Relaxed structures from a DFT study of O on S's site beside O on S's site in the same plane in free-standing monolayer 2H-MoS2

They can include metastable forms and reference structures, such as a clean host or a free molecule. Learned potentials proposed many of the starting structures, and made any amorphous part.

A slab (Mo36O2S70, charge -2), relaxed in r2SCAN+rVV10:
108
Lattice="19.0338 0 0 -9.5169 16.4837 0 0 0 19" pbc="T T F"
S -0.01 1.822 7.808
S -1.598 4.573 7.808
S 3.178 1.84 7.992
S 12.691 1.834 8.044
S 15.871 1.836 7.963
S 1.596 4.583 7.964
S 14.27 4.592 8.009
S -3.185 7.315 8.011
S 0.011 7.325 7.992
S -1.586 10.078 8.041
S -7.946 15.56 8.011
S -4.753 15.564 8.041
S 4.763 15.567 8.044
S 7.941 15.555 8.01
S 6.346 1.838 8.06
S 9.519 1.836 8.074
S 4.76 4.587 8.056
S 7.932 4.583 8.085
S 11.104 4.584 8.073
S 3.181 7.321 8.056
S 6.347 7.326 8.089
S 9.514 7.326 8.092
S 12.68 7.329 8.066
S -4.764 10.068 8.064
S 1.593 10.07 8.061
S 4.764 10.07 8.085
S 7.93 10.07 8.093
S 11.1 10.07 8.085
S -6.351 12.817 8.064
S -3.173 12.819 8.062
S 0.005 12.821 8.066
S 3.179 12.818 8.074
S 6.35 12.817 8.074
S 9.515 12.81 8.067
S -1.582 15.57 8.066
S 1.59 15.569 8.067
Mo -1.522 2.783 9.407
Mo -0.01 0.095 9.495
Mo 1.5 2.718 9.462
Mo -3.094 5.436 9.495
Mo -0.067 5.433 9.462
Mo 3.15 0.015 9.557
Mo 6.336 0.004 9.606
Mo 9.521 0.002 9.62
Mo 12.708 0.01 9.602
Mo 15.894 0.031 9.555
Mo 4.731 2.749 9.59
Mo 7.926 2.747 9.626
Mo 11.12 2.75 9.616
Mo 14.32 2.759 9.555
Mo 3.137 5.473 9.586
Mo 6.332 5.49 9.631
Mo 9.523 5.492 9.637
Mo 12.714 5.492 9.605
Mo -4.747 8.221 9.601
Mo -1.584 8.212 9.557
Mo 1.575 8.215 9.59
Mo 4.749 8.232 9.631
Mo 7.93 8.24 9.646
Mo 11.108 8.239 9.635
Mo -6.343 10.989 9.624
Mo -3.171 10.979 9.606
Mo -0.001 10.978 9.606
Mo 3.17 10.984 9.626
Mo 6.346 10.994 9.638
Mo 9.518 10.993 9.636
Mo -4.765 13.741 9.607
Mo -1.586 13.735 9.614
Mo 1.591 13.737 9.62
Mo 4.77 13.749 9.616
Mo -7.942 13.755 9.601
Mo 7.942 13.758 9.606
O -0.034 1.888 10.524
O -1.554 4.52 10.524
S 12.748 1.85 11.139
S 3.065 1.853 11.087
S 15.998 1.91 11.063
S 1.458 4.503 11.063
S 14.377 4.573 11.107
S -3.126 7.236 11.103
S -0.034 7.221 11.087
S -1.585 10.03 11.138
S -4.794 15.589 11.139
S 4.805 15.608 11.14
S -7.984 15.651 11.103
S 7.978 15.657 11.107
S 6.311 1.833 11.157
S 9.528 1.833 11.17
S 4.71 4.564 11.154
S 7.924 4.572 11.182
S 11.137 4.575 11.171
S 3.136 7.29 11.154
S 6.33 7.317 11.189
S 9.524 7.322 11.192
S 12.717 7.312 11.167
S 1.572 10.041 11.157
S -4.744 10.052 11.162
S 4.75 10.069 11.183
S 7.932 10.08 11.192
S 11.112 10.077 11.184
S -6.354 12.842 11.162
S -3.178 12.816 11.158
S -0.001 12.81 11.163
S 3.18 12.827 11.17
S 6.359 12.85 11.172
S 9.52 12.85 11.168
S -1.594 15.571 11.163
S 1.605 15.578 11.163

A slab (Mo36O2S70, charge +1, net moment 1 μB), relaxed in rev-vdW-DF2:
108
Lattice="19.0201 0 0 -9.5101 16.4719 0 0 0 19" pbc="T T F"
S -0.011 1.822 7.801
S -1.597 4.569 7.802
S 3.176 1.839 7.977
S 6.342 1.836 8.038
S 9.51 1.836 8.049
S 12.678 1.833 8.023
S 15.86 1.836 7.956
S 1.594 4.58 7.954
S 4.758 4.584 8.036
S 11.093 4.582 8.05
S 14.259 4.59 7.994
S -3.183 7.312 7.995
S 0.01 7.322 7.977
S 3.179 7.319 8.036
S 12.669 7.324 8.043
S -4.761 10.062 8.042
S -1.586 10.073 8.02
S 1.591 10.065 8.038
S -6.346 12.808 8.042
S -3.17 12.811 8.038
S 0.004 12.813 8.041
S 3.175 12.809 8.049
S 9.508 12.801 8.043
S -7.939 15.55 7.995
S 7.934 15.545 7.995
S -4.749 15.553 8.019
S -1.581 15.559 8.041
S 1.586 15.557 8.042
S 4.756 15.554 8.023
S 7.925 4.581 8.06
S 6.343 7.323 8.063
S 9.506 7.322 8.066
S 4.76 10.064 8.06
S 7.924 10.063 8.066
S 11.09 10.063 8.059
S 6.345 12.807 8.051
Mo -1.521 2.782 9.423
Mo -0.008 0.09 9.499
Mo 1.504 2.716 9.468
Mo -3.096 5.437 9.499
Mo -0.066 5.435 9.468
Mo 3.152 0.014 9.554
Mo 6.331 0.003 9.599
Mo 9.513 0.003 9.611
Mo 12.695 0.009 9.596
Mo 15.876 0.027 9.553
Mo 4.73 2.747 9.585
Mo 7.92 2.747 9.617
Mo 11.109 2.748 9.608
Mo 14.302 2.755 9.553
Mo 3.138 5.472 9.581
Mo 6.329 5.488 9.622
Mo 9.514 5.49 9.628
Mo 12.702 5.489 9.599
Mo -4.746 8.217 9.595
Mo -1.583 8.212 9.555
Mo 1.574 8.213 9.585
Mo 4.748 8.228 9.622
Mo 7.923 8.235 9.636
Mo 11.098 8.234 9.626
Mo -6.34 10.981 9.616
Mo -3.169 10.973 9.599
Mo -0.002 10.972 9.599
Mo 3.169 10.976 9.617
Mo 6.341 10.986 9.629
Mo 9.51 10.985 9.627
Mo -7.936 13.744 9.595
Mo -4.761 13.731 9.599
Mo -1.586 13.726 9.606
Mo 1.589 13.728 9.611
Mo 4.764 13.737 9.608
Mo 7.935 13.747 9.6
O -0.033 1.881 10.535
O -1.556 4.521 10.535
S 3.073 1.848 11.101
S 12.729 1.845 11.15
S 15.972 1.9 11.077
S 1.467 4.507 11.076
S 14.355 4.57 11.118
S -3.128 7.242 11.114
S -0.032 7.228 11.101
S -1.584 10.03 11.15
S -7.972 15.633 11.113
S -4.785 15.575 11.15
S 7.966 15.638 11.118
S 6.311 1.832 11.165
S 9.518 1.832 11.178
S 4.713 4.563 11.162
S 7.919 4.571 11.19
S 11.124 4.573 11.178
S 3.138 7.291 11.163
S 6.328 7.314 11.196
S 9.516 7.318 11.198
S 12.703 7.309 11.176
S -4.743 10.048 11.169
S 1.572 10.039 11.165
S 4.748 10.063 11.19
S 7.925 10.073 11.199
S 11.102 10.07 11.191
S -6.349 12.831 11.169
S -3.175 12.809 11.167
S -0.001 12.804 11.171
S 3.176 12.817 11.178
S 6.352 12.838 11.179
S 9.513 12.837 11.176
S -1.592 15.56 11.171
S 1.599 15.565 11.171
S 4.792 15.591 11.15

A slab (Mo36O2S70), relaxed in rev-vdW-DF2:
108
Lattice="19.0201 0 0 -9.5101 16.4719 0 0 0 19" pbc="T T F"
S -0.012 1.822 7.802
S -1.598 4.568 7.802
S 15.861 1.836 7.947
S 1.593 4.58 7.949
S 3.173 1.84 7.974
S 6.339 1.838 8.037
S 9.511 1.836 8.048
S 12.681 1.834 8.019
S 4.755 4.585 8.031
S 11.095 4.582 8.047
S 14.261 4.59 7.988
S -3.183 7.309 7.991
S 0.01 7.318 7.974
S 3.177 7.317 8.032
S 12.671 7.323 8.04
S -4.761 10.061 8.039
S -1.586 10.07 8.019
S 1.591 10.062 8.037
S -6.348 12.809 8.04
S -3.172 12.81 8.038
S 0.004 12.812 8.042
S 3.176 12.809 8.049
S 6.345 12.809 8.047
S 9.508 12.802 8.04
S 7.936 15.546 7.989
S -7.942 15.551 7.991
S -4.752 15.554 8.018
S -1.583 15.56 8.042
S 1.588 15.558 8.042
S 4.759 15.556 8.019
S 7.925 4.581 8.058
S 6.341 7.322 8.061
S 9.507 7.322 8.064
S 4.76 10.063 8.058
S 7.924 10.063 8.065
S 11.091 10.064 8.057
Mo -1.524 2.78 9.418
Mo 15.88 0.029 9.55
Mo -0.011 0.092 9.497
Mo 1.502 2.717 9.467
Mo 14.305 2.758 9.55
Mo -3.096 5.435 9.497
Mo -0.066 5.433 9.468
Mo 3.147 0.015 9.554
Mo 6.329 0.005 9.599
Mo 9.514 0.003 9.611
Mo 12.698 0.01 9.594
Mo 4.727 2.75 9.584
Mo 7.92 2.747 9.616
Mo 11.111 2.749 9.606
Mo 3.137 5.471 9.581
Mo 6.328 5.488 9.621
Mo 9.515 5.49 9.627
Mo 12.703 5.49 9.598
Mo -1.584 8.208 9.554
Mo 1.574 8.209 9.584
Mo 4.746 8.227 9.621
Mo 7.923 8.235 9.635
Mo 11.099 8.234 9.625
Mo 14.275 8.215 9.594
Mo -6.34 10.981 9.615
Mo -3.17 10.971 9.599
Mo -0.001 10.97 9.599
Mo 3.168 10.975 9.616
Mo 6.341 10.986 9.627
Mo 9.51 10.986 9.625
Mo -4.763 13.732 9.599
Mo -1.587 13.725 9.606
Mo 1.59 13.728 9.611
Mo 4.766 13.739 9.607
Mo 7.936 13.747 9.598
Mo 11.082 13.745 9.594
O -0.034 1.884 10.547
O -1.556 4.519 10.547
S 12.734 1.848 11.149
S 3.068 1.85 11.103
S 15.977 1.904 11.079
S 1.465 4.506 11.08
S 14.358 4.57 11.12
S -3.128 7.237 11.117
S -0.033 7.223 11.103
S -1.585 10.026 11.149
S -7.976 15.636 11.117
S -4.79 15.577 11.149
S 4.798 15.595 11.149
S 7.967 15.64 11.12
S 6.307 1.834 11.166
S 9.519 1.834 11.177
S 4.71 4.564 11.165
S 7.918 4.571 11.189
S 11.126 4.573 11.179
S 3.137 7.288 11.164
S 6.327 7.313 11.195
S 9.516 7.318 11.198
S 12.704 7.308 11.176
S -4.743 10.046 11.17
S 1.572 10.036 11.166
S 4.748 10.063 11.189
S 7.925 10.073 11.198
S 11.102 10.07 11.191
S -6.352 12.832 11.17
S -3.177 12.807 11.167
S -0.001 12.802 11.171
S 3.178 12.818 11.177
S 6.353 12.839 11.179
S 9.511 12.839 11.176
S -1.593 15.561 11.171
S 1.602 15.567 11.17
